Relaxed crystal structures

ZrReN2 (Pnma), relaxed in PBEsol:
{"group": "Pnma", "cell": {"a": 5.48, "b": 2.956, "c": 10.543}, "sites": [["Zr", "4c", 0.0859, 0.25, 0.1517], ["Re", "4c", 0.4383, 0.25, 0.8991], ["N", "4c", 0.1697, 0.25, 0.7542], ["N", "4c", 0.2681, 0.25, 0.4967]]}

Zr2NbMoN4 (Pmn21), relaxed in r2SCAN:
{"group": "Pmn2_1", "cell": {"a": 3.102, "b": 5.564, "c": 10.421}, "sites": [["Zr", "2a", 0, 0.8417, 0.152], ["Zr", "2a", 0, 0.3344, 0.3511], ["Mo", "2a", 0, 0.1792, 0.9072], ["Nb", "2a", 0, 0.6705, 0.5908], ["N", "2a", 0, 0.9104, 0.7545], ["N", "2a", 0, 0.4048, 0.7462], ["N", "2a", 0, 0.0281, 0.4973], ["N", "2a", 0, 0.538, -0.001]]}

Zr2MoReN4 (Pmn21), relaxed in r2SCAN:
{"group": "Pmn2_1", "cell": {"a": 2.995, "b": 5.527, "c": 10.589}, "sites": [["Zr", "2a", 0, 0.8311, 0.152], ["Zr", "2a", 0, 0.3349, 0.345], ["Mo", "2a", 0, 0.1843, 0.9037], ["Re", "2a", 0, 0.692, 0.5965], ["N", "2a", 0, 0.9177, 0.7519], ["N", "2a", 0, 0.4224, 0.7438], ["N", "2a", 0, 0.0254, 0.4993], ["N", "2a", 0, 0.5157, 0.0028]]}

ZrTa2N2 (R-3m), relaxed in PBEsol:
{"group": "R-3m", "cell": {"a": 3.1, "c": 22.723}, "sites": [["Zr", "3a", 0, 0, 0], ["Ta", "6c", 0, 0, 0.2195], ["N", "6c", 0, 0, 0.3943]]}

ZrTa2N2 (P63/mmc), relaxed in PBEsol:
{"group": "P6_3/mmc", "cell": {"a": 3.083, "c": 15.298}, "sites": [["Zr", "2c", "1/3", "2/3", 0.25], ["Ta", "4f", "1/3", "2/3", 0.5773], ["N", "4e", 0, 0, 0.1567]]}

ZrNb2N2 (P63/mmc), relaxed in r2SCAN:
{"group": "P6_3/mmc", "cell": {"a": 3.118, "c": 15.431}, "sites": [["Zr", "2c", "1/3", "2/3", 0.25], ["Nb", "4f", "1/3", "2/3", 0.5786], ["N", "4e", 0, 0, 0.1578]]}

ZrNb2N2 (P63/mmc), relaxed in PBEsol:
{"group": "P6_3/mmc", "cell": {"a": 3.102, "c": 15.277}, "sites": [["Zr", "2c", "1/3", "2/3", 0.25], ["Nb", "4f", "1/3", "2/3", 0.5791], ["N", "4e", 0, 0, 0.1579]]}

Zr3Ta2N4 (P63/mmc), relaxed in PBEsol:
{"group": "P6_3/mmc", "cell": {"a": 3.145, "c": 25.744}, "sites": [["Zr", "2b", 0, 0, 0.25], ["Zr", "4f", "1/3", "2/3", 0.6449], ["Ta", "4f", "1/3", "2/3", 0.0463], ["N", "4f", "1/3", "2/3", 0.1957], ["N", "4e", 0, 0, 0.0922]]}

Zr3NbMo4N8 (Pm), relaxed in r2SCAN:
{"group": "Pm", "cell": {"a": 5.497, "b": 3.007, "c": 10.506, "beta": 89.97}, "sites": [["Nb", "1a", 0.088, 0, 0.152], ["Zr", "1a", 0.5847, 0, 0.344], ["Zr", "1b", 0.4137, 0.5, 0.6464], ["Zr", "1b", 0.9125, 0.5, 0.8471], ["Mo", "1a", 0.4308, 0, 0.8993], ["Mo", "1a", 0.9318, 0, 0.5924], ["Mo", "1b", 0.0646, 0.5, 0.3985], ["Mo", "1b", 0.5626, 0.5, 0.0892], ["N", "1a", 0.1631, 0, 0.751], ["N", "1a", 0.6626, 0, 0.7436], ["N", "1b", 0.3286, 0.5, 0.2479], ["N", "1b", 0.8418, 0.5, 0.2383], ["N", "1a", 0.2721, 0, 0.4942], ["N", "1a", 0.7805, 0, 0.0008], ["N", "1b", 0.2216, 0.5, 0.0001], ["N", "1b", 0.7218, 0.5, 0.4948]]}

Zr3W2N3 (P4/nmm), relaxed in r2SCAN:
{"group": "P4/nmm", "origin": 2, "cell": {"a": 3.226, "c": 20.14}, "sites": [["W", "2c", 0.25, 0.25, 0.0412], ["W", "2c", 0.25, 0.25, 0.8874], ["Zr", "2c", 0.25, 0.25, 0.2087], ["Zr", "2c", 0.25, 0.25, 0.6728], ["Zr", "2c", 0.25, 0.25, 0.4456], ["N", "2c", 0.25, 0.25, 0.7809], ["N", "2c", 0.25, 0.25, 0.3282], ["N", "2c", 0.25, 0.25, 0.5604]]}

ZrNbMoN2 (P4/nmm), relaxed in r2SCAN:
{"group": "P4/nmm", "origin": 2, "cell": {"a": 3.152, "c": 12.403}, "sites": [["Mo", "2c", 0.25, 0.25, 0.0596], ["Nb", "2c", 0.25, 0.25, 0.7897], ["Zr", "2c", 0.25, 0.25, 0.4088], ["N", "2c", 0.25, 0.25, 0.2281], ["N", "2c", 0.25, 0.25, 0.6017]]}

Zr3TaWN3 (P4/nmm), relaxed in r2SCAN:
{"group": "P4/nmm", "origin": 2, "cell": {"a": 3.253, "c": 20.237}, "sites": [["Ta", "2c", 0.25, 0.25, 0.0434], ["W", "2c", 0.25, 0.25, 0.8839], ["Zr", "2c", 0.25, 0.25, 0.2114], ["Zr", "2c", 0.25, 0.25, 0.6716], ["Zr", "2c", 0.25, 0.25, 0.4456], ["N", "2c", 0.25, 0.25, 0.7787], ["N", "2c", 0.25, 0.25, 0.3299], ["N", "2c", 0.25, 0.25, 0.5593]]}

ZrWN2 (C2/m), relaxed in r2SCAN:
{"group": "C2/m", "cell": {"a": 11.103, "b": 3.053, "c": 5.541, "beta": 109.41}, "sites": [["Zr", "4i", 0.4024, 0, 0.6787], ["W", "4i", 0.8451, 0, 0.1287], ["N", "2a", 0, 0, 0], ["N", "2c", 0, 0, 0.5], ["N", "4i", 0.7475, 0, 0.7212]]}

ZrWN2 (P21/m), relaxed in r2SCAN:
{"group": "P2_1/m", "cell": {"a": 5.678, "b": 3.082, "c": 5.401, "beta": 111.25}, "sites": [["W", "2e", 0.2465, 0.25, 0.0395], ["Zr", "2e", 0.7473, 0.25, 0.5164], ["N", "2e", -0.0312, 0.25, 0.2363], ["N", "2e", 0.4818, 0.25, 0.7781]]}
